Relaxed structures from a DFT study of Si substituting for Al at the Σ3 (112)[1-10] symmetric tilt grain boundary in L12 Al3Sc

They can include metastable forms and reference structures, such as a clean host or a free molecule. Learned potentials proposed many of the starting structures, and made any amorphous part.

A slab (Al179Sc60Si, net moment 0.3 μB), relaxed in r2SCAN with the first 40 atoms held:
240
Lattice="11.5587 7.0782 0 -11.5587 7.0782 0 0 0 37.88" pbc="T T F"
Sc -2.837 4.815 17.928
Sc 2.929 4.818 17.918
Sc -2.837 11.892 17.928
Sc 2.929 11.896 17.918
Al -5.735 4.847 17.97
Al 0.047 4.75 18.023
Al 5.824 4.847 17.97
Al 0.047 11.828 18.023
Al -9.948 7.14 18.99
Al -1.516 7.138 18.99
Al 1.611 7.14 18.99
Al 10.043 7.139 18.99
Al -7.164 7.185 18.992
Al -4.304 7.18 18.992
Al 4.395 7.185 18.992
Al 7.255 7.18 18.992
Sc 0.047 2.251 20.009
Sc 0.047 9.329 20.009
Al -7.126 4.617 20.231
Al -4.346 4.615 20.234
Al 4.433 4.617 20.231
Al 7.213 4.615 20.234
Al -1.445 4.704 20.295
Al 1.534 4.707 20.292
Al -1.445 11.782 20.295
Al 1.534 11.785 20.292
Sc -2.911 2.212 20.728
Sc 2.998 2.212 20.741
Al -5.736 9.197 20.747
Al 5.823 9.198 20.747
Sc -2.911 9.29 20.728
Sc 2.998 9.29 20.741
Al -7.139 6.947 21.748
Al 4.42 6.946 21.748
Al -10.132 7.026 21.709
Al -1.352 7.026 21.714
Al 1.427 7.026 21.709
Al 10.207 7.026 21.714
Al -4.331 6.947 21.751
Al 7.228 6.947 21.751
Al -2.551 7.123 6.482
Al 9.008 7.128 6.488
Al 0.114 0.636 6.579
Al -5.551 7.124 6.704
Al 6.087 7.103 6.692
Si 0.06 7.783 6.866
Al 1.671 2.614 7.111
Al 1.698 9.614 7.096
Al -1.624 2.541 7.188
Al -7.162 9.403 7.232
Al 4.423 9.366 7.227
Al -1.658 9.609 7.156
Al -4.272 9.414 7.281
Al 7.306 9.434 7.277
Sc -0.045 5.09 7.44
Sc -0.051 12.08 7.484
Al -5.77 4.733 7.962
Al 5.806 4.733 7.971
Sc 3.031 4.806 8.04
Sc 3.005 11.861 8.019
Sc -2.984 4.825 8.096
Sc -2.977 11.89 8.101
Al -10.009 7.198 8.783
Al 1.596 7.175 8.831
Al -7.177 7.193 8.936
Al 4.412 7.192 8.939
Al 10.143 7.211 8.918
Al -4.261 7.221 9.039
Al -1.465 7.194 8.951
Al 7.33 7.225 9.042
Al 2.942 2.448 9.703
Sc 0.057 2.501 9.686
Al 2.954 9.518 9.709
Sc 0.057 9.558 9.67
Al -2.841 2.462 9.776
Sc -5.731 9.545 9.839
Al -2.849 9.532 9.772
Sc 5.835 9.545 9.835
Al -1.359 4.867 10.49
Al 1.456 4.872 10.469
Al -1.357 11.939 10.489
Al 1.453 11.943 10.458
Al -7.2 4.836 10.566
Al -4.294 4.839 10.608
Al 4.368 4.838 10.576
Al 7.269 4.837 10.61
Al 0.061 0.133 11.378
Sc -8.633 7.203 11.425
Al 0.061 7.212 11.387
Sc 2.933 7.204 11.439
Al -5.747 7.193 11.452
Sc -2.84 7.193 11.481
Al 5.823 7.194 11.452
Sc 8.73 7.19 11.476
Al 1.483 2.491 12.234
Al 1.482 9.57 12.232
Al -1.381 2.485 12.253
Al -7.186 9.544 12.298
Al -4.286 9.545 12.31
Al 4.376 9.545 12.295
Al 7.276 9.545 12.309
Al -1.378 9.562 12.25
Sc -5.738 4.838 13.086
Al -2.829 4.823 13.088
Al 2.92 4.831 13.069
Sc 5.822 4.838 13.089
Sc 0.049 4.85 13.052
Al -2.828 11.9 13.087
Sc 0.049 11.929 13.053
Al 2.918 11.909 13.064
Al -10.072 7.214 13.929
Al -7.196 7.212 13.936
Al -1.387 7.213 13.944
Al 1.485 7.216 13.932
Al 4.366 7.211 13.94
Al 10.173 7.213 13.943
Al -4.282 7.211 13.953
Al 7.281 7.21 13.951
Sc -2.843 2.476 14.847
Al 0.046 2.478 14.798
Sc 2.934 2.481 14.836
Al -5.737 9.569 14.819
Sc -2.844 9.555 14.846
Al 0.046 9.556 14.796
Sc 2.936 9.56 14.834
Al 5.824 9.571 14.819
Al -7.186 4.867 15.547
Al 1.476 4.851 15.548
Al 4.373 4.867 15.549
Al 1.476 11.929 15.547
Al -1.384 4.847 15.555
Al -4.282 4.865 15.555
Al 7.276 4.864 15.556
Al -1.384 11.925 15.555
Sc -5.736 7.217 16.416
Sc 5.824 7.218 16.416
Sc 0.046 0.116 16.476
Al -8.612 7.217 16.454
Al -2.858 7.214 16.465
Sc 0.046 7.194 16.476
Al 2.947 7.218 16.456
Al 8.702 7.214 16.465
Al -1.449 2.395 17.455
Al 1.543 2.396 17.451
Al -1.449 9.473 17.455
Al 1.544 9.474 17.451
Al -7.157 9.506 17.56
Al -4.31 9.503 17.575
Al 4.403 9.506 17.56
Al 7.25 9.503 17.574
Al -2.857 4.576 22.625
Al 2.944 4.574 22.623
Al -2.857 11.654 22.625
Al 2.944 11.652 22.623
Sc -5.739 4.563 22.656
Sc 0.046 4.615 22.651
Sc 5.82 4.563 22.656
Sc 0.046 11.694 22.651
Al -1.382 2.221 23.289
Al 1.465 2.219 23.291
Al -1.382 9.3 23.288
Al 1.465 9.297 23.291
Al 7.269 9.28 23.35
Al -7.175 9.28 23.356
Al -4.29 9.28 23.35
Al 4.384 9.28 23.356
Sc -8.63 6.973 24.237
Al -5.73 6.965 24.233
Al 0.036 6.984 24.223
Sc 2.929 6.973 24.237
Al 5.829 6.965 24.233
Al 0.036 14.062 24.223
Sc -2.843 6.971 24.262
Sc 8.715 6.971 24.262
Al -7.177 4.609 25.11
Al -4.293 4.61 25.101
Al -1.399 4.611 25.089
Al 1.488 4.612 25.1
Al 4.381 4.609 25.11
Al 7.265 4.61 25.101
Al -1.399 11.689 25.089
Al 1.488 11.69 25.1
Al -2.841 2.234 25.895
Sc 0.035 2.249 25.861
Al 2.933 2.243 25.914
Sc -5.723 9.319 25.879
Al -2.841 9.312 25.895
Sc 0.035 9.327 25.861
Al 2.933 9.321 25.914
Sc 5.836 9.319 25.879
Al -10.111 6.967 26.728
Al -7.14 6.962 26.731
Al 1.448 6.967 26.728
Al 4.419 6.962 26.731
Al -4.29 6.958 26.797
Al -1.398 6.961 26.791
Al 7.269 6.958 26.797
Al 10.16 6.961 26.791
Sc -2.843 4.562 27.541
Sc -2.843 11.64 27.541
Al -5.717 4.585 27.65
Al 0.029 4.587 27.639
Sc 2.933 4.627 27.608
Al 5.842 4.585 27.65
Al 0.029 11.665 27.639
Sc 2.933 11.705 27.608
Al 1.449 2.272 28.44
Al -1.379 9.304 28.45
Al -7.139 9.351 28.442
Al 1.449 9.351 28.44
Al 4.42 9.351 28.442
Al -1.379 2.226 28.45
Al -4.305 9.302 28.455
Al 7.253 9.302 28.455
Al -8.625 7.112 28.992
Al 2.934 7.113 28.991
Al -2.843 6.847 29.329
Al 8.715 6.847 29.329
Sc -5.773 6.953 29.366
Sc 0.089 6.952 29.363
Sc 5.785 6.953 29.366
Sc 0.089 14.03 29.363
Al -7.058 4.49 30.185
Al -4.261 4.54 30.177
Al -1.426 4.541 30.18
Al 1.365 4.491 30.178
Al 4.502 4.489 30.185
Al 7.298 4.54 30.177
Al -1.425 11.619 30.18
Al 1.366 11.57 30.178
Sc -2.84 2.106 30.91
Sc 2.938 2.115 30.923
Al 0.013 2.338 30.922
Sc -2.84 9.184 30.911
Sc 2.938 9.193 30.922
Al -5.7 9.416 30.928
Al 0.013 9.416 30.922
Al 5.858 9.416 30.928
Al -8.631 6.218 31.404
Al 2.927 6.217 31.403

A slab (Al179Sc60Si, net moment 0.8 μB), relaxed in r2SCAN with the first 40 atoms held:
240
Lattice="11.5587 7.0782 0 -11.5587 7.0782 0 0 0 37.88" pbc="T T F"
Sc -2.837 4.815 17.928
Sc 2.929 4.818 17.918
Sc -2.837 11.892 17.928
Sc 2.929 11.896 17.918
Al -5.735 4.847 17.97
Al 0.047 4.75 18.023
Al 5.824 4.847 17.97
Al 0.047 11.828 18.023
Al -9.948 7.14 18.99
Al -1.516 7.138 18.99
Al 1.611 7.14 18.99
Al 10.043 7.139 18.99
Al -7.164 7.185 18.992
Al -4.304 7.18 18.992
Al 4.395 7.185 18.992
Al 7.255 7.18 18.992
Sc 0.047 2.251 20.009
Sc 0.047 9.329 20.009
Al -7.126 4.617 20.231
Al -4.346 4.615 20.234
Al 4.433 4.617 20.231
Al 7.213 4.615 20.234
Al -1.445 4.704 20.295
Al 1.534 4.707 20.292
Al -1.445 11.782 20.295
Al 1.534 11.785 20.292
Sc -2.911 2.212 20.728
Sc 2.998 2.212 20.741
Al -5.736 9.197 20.747
Al 5.823 9.198 20.747
Sc -2.911 9.29 20.728
Sc 2.998 9.29 20.741
Al -7.139 6.947 21.748
Al 4.42 6.946 21.748
Al -10.132 7.026 21.709
Al -1.352 7.026 21.714
Al 1.427 7.026 21.709
Al 10.207 7.026 21.714
Al -4.331 6.947 21.751
Al 7.228 6.947 21.751
Al -2.559 7.112 6.482
Al 8.999 7.112 6.482
Al 0.109 0.628 6.585
Al 0.109 7.707 6.585
Al -5.493 7.108 6.699
Al 6.065 7.108 6.699
Al 1.718 2.564 7.125
Al 1.718 9.642 7.125
Al -1.658 2.512 7.182
Al -7.132 9.399 7.235
Al 4.427 9.399 7.235
Al -1.658 9.591 7.182
Al -4.277 9.435 7.282
Al 7.281 9.435 7.282
Sc -0.05 4.975 7.474
Sc -0.05 12.053 7.474
Al -5.761 4.738 7.982
Al 5.798 4.738 7.982
Sc 3.021 4.818 8.02
Sc 3.021 11.896 8.02
Sc -2.985 4.815 8.106
Sc -2.984 11.894 8.106
Al -10.013 7.201 8.794
Al 1.546 7.201 8.794
Al -7.165 7.204 8.935
Al -1.417 7.203 8.917
Al 4.393 7.204 8.935
Al 10.142 7.203 8.917
Al -4.237 7.224 9.043
Al 7.322 7.224 9.043
Sc 0.057 2.497 9.682
Al 2.95 2.455 9.707
Al 2.95 9.533 9.707
Sc 0.057 9.575 9.682
Al -2.845 2.459 9.78
Sc -5.725 9.545 9.846
Al -2.844 9.537 9.78
Sc 5.834 9.545 9.845
Al -1.358 4.869 10.49
Al 1.458 4.876 10.46
Al -1.358 11.947 10.49
Al 1.458 11.954 10.46
Al -7.194 4.841 10.57
Al -4.292 4.838 10.613
Al 4.365 4.841 10.57
Al 7.266 4.838 10.613
Al 0.062 0.139 11.379
Sc -8.629 7.206 11.429
Al 0.062 7.217 11.379
Sc 2.93 7.206 11.429
Al -5.74 7.194 11.454
Sc -2.832 7.192 11.476
Al 5.819 7.194 11.454
Sc 8.727 7.192 11.476
Al 1.485 2.495 12.232
Al 1.485 9.574 12.232
Al -1.378 2.487 12.253
Al -7.184 9.547 12.297
Al -4.283 9.547 12.312
Al 4.374 9.547 12.297
Al 7.276 9.547 12.312
Al -1.378 9.565 12.253
Sc -5.737 4.84 13.09
Al -2.827 4.825 13.088
Al 2.92 4.834 13.066
Sc 5.822 4.84 13.09
Sc 0.05 4.854 13.052
Al -2.827 11.903 13.088
Sc 0.05 11.932 13.052
Al 2.92 11.912 13.066
Al -10.071 7.217 13.929
Al -7.194 7.213 13.937
Al -1.385 7.215 13.943
Al 1.487 7.217 13.929
Al 4.364 7.213 13.937
Al 10.174 7.215 13.943
Al -4.279 7.213 13.951
Al 7.28 7.213 13.951
Sc -2.842 2.479 14.847
Al 0.047 2.48 14.798
Sc 2.936 2.484 14.834
Al -5.735 9.572 14.82
Sc -2.842 9.557 14.847
Al 0.047 9.559 14.798
Sc 2.936 9.562 14.834
Al 5.824 9.572 14.82
Al -7.185 4.869 15.548
Al 1.477 4.853 15.547
Al 4.373 4.869 15.548
Al 1.477 11.931 15.547
Al -1.383 4.849 15.555
Al -4.282 4.866 15.556
Al 7.277 4.866 15.556
Al -1.383 11.927 15.555
Sc -5.735 7.218 16.415
Sc 5.824 7.219 16.415
Sc 0.046 0.117 16.475
Al -8.611 7.218 16.455
Al -2.857 7.215 16.465
Sc 0.046 7.196 16.476
Al 2.947 7.219 16.455
Al 8.702 7.215 16.464
Al -1.449 2.395 17.455
Al 1.543 2.396 17.451
Al -1.449 9.473 17.455
Al 1.544 9.474 17.451
Al -7.156 9.506 17.56
Al -4.309 9.503 17.574
Al 4.403 9.506 17.56
Al 7.25 9.503 17.574
Al -2.857 4.579 22.623
Al 2.944 4.575 22.624
Al -2.857 11.653 22.625
Al 2.943 11.653 22.623
Sc -5.74 4.565 22.656
Sc 0.047 4.617 22.651
Sc 5.82 4.561 22.655
Sc 0.046 11.691 22.65
Al -1.383 2.223 23.283
Al 1.466 2.219 23.289
Al -1.384 9.301 23.293
Al 1.465 9.297 23.291
Al 7.269 9.281 23.346
Al -7.175 9.28 23.356
Al -4.289 9.282 23.354
Al 4.383 9.279 23.353
Sc -8.629 6.975 24.238
Al -5.731 6.967 24.237
Al 0.037 6.985 24.226
Sc 2.929 6.974 24.239
Al 5.827 6.963 24.231
Al 0.037 14.06 24.22
Sc -2.844 6.974 24.265
Sc 8.715 6.97 24.264
Al -7.18 4.612 25.112
Al -4.296 4.615 25.096
Al -1.398 4.615 25.084
Al 1.49 4.615 25.102
Al 4.383 4.611 25.113
Al 7.267 4.607 25.1
Al -1.401 11.686 25.088
Al 1.485 11.692 25.103
Al -2.841 2.243 25.878
Sc 0.038 2.249 25.851
Al 2.932 2.243 25.917
Sc -5.726 9.317 25.884
Al -2.842 9.32 25.909
Sc 0.037 9.326 25.865
Al 2.934 9.321 25.917
Sc 5.833 9.319 25.87
Al -10.115 6.965 26.729
Al -7.151 6.966 26.741
Al 1.457 6.971 26.738
Al 4.423 6.961 26.731
Al -4.292 6.962 26.804
Al -1.397 6.966 26.797
Al 7.269 6.964 26.773
Al 10.161 6.968 26.766
Sc -2.844 4.57 27.529
Al -5.719 4.588 27.644
Al 0.031 4.589 27.635
Sc 2.933 4.626 27.616
Al 5.841 4.582 27.646
Sc -2.844 11.681 27.563
Al 0.03 11.662 27.633
Sc 2.933 11.704 27.615
Al -1.373 2.25 28.402
Al 1.446 2.265 28.439
Al 4.422 9.344 28.441
Al 7.246 9.326 28.408
Al 1.451 9.35 28.447
Al -4.304 9.305 28.46
Al -1.382 9.308 28.454
Al -7.142 9.351 28.451
Al -8.657 7.105 29.008
Al 2.963 7.106 29.006
Al -2.845 6.838 29.348
Si 8.713 6.768 29.323
Sc 5.874 6.949 29.347
Sc -0.003 14.027 29.343
Sc -5.783 6.946 29.37
Sc 0.096 6.945 29.365
Al -7.036 4.47 30.18
Al -4.25 4.507 30.161
Al -1.438 4.508 30.164
Al 1.344 4.472 30.175
Al 4.515 4.509 30.196
Al 7.309 4.532 30.185
Al -1.44 11.611 30.188
Al 1.35 11.591 30.187
Sc -2.842 1.961 30.809
Sc 2.942 2.116 30.928
Al -0.003 2.316 30.916
Sc -2.84 9.191 30.919
Sc 2.931 9.197 30.926
Al -5.705 9.411 30.93
Al 0.016 9.412 30.921
Al 5.871 9.393 30.923
Al -8.586 6.201 31.419
Al 2.884 6.203 31.416
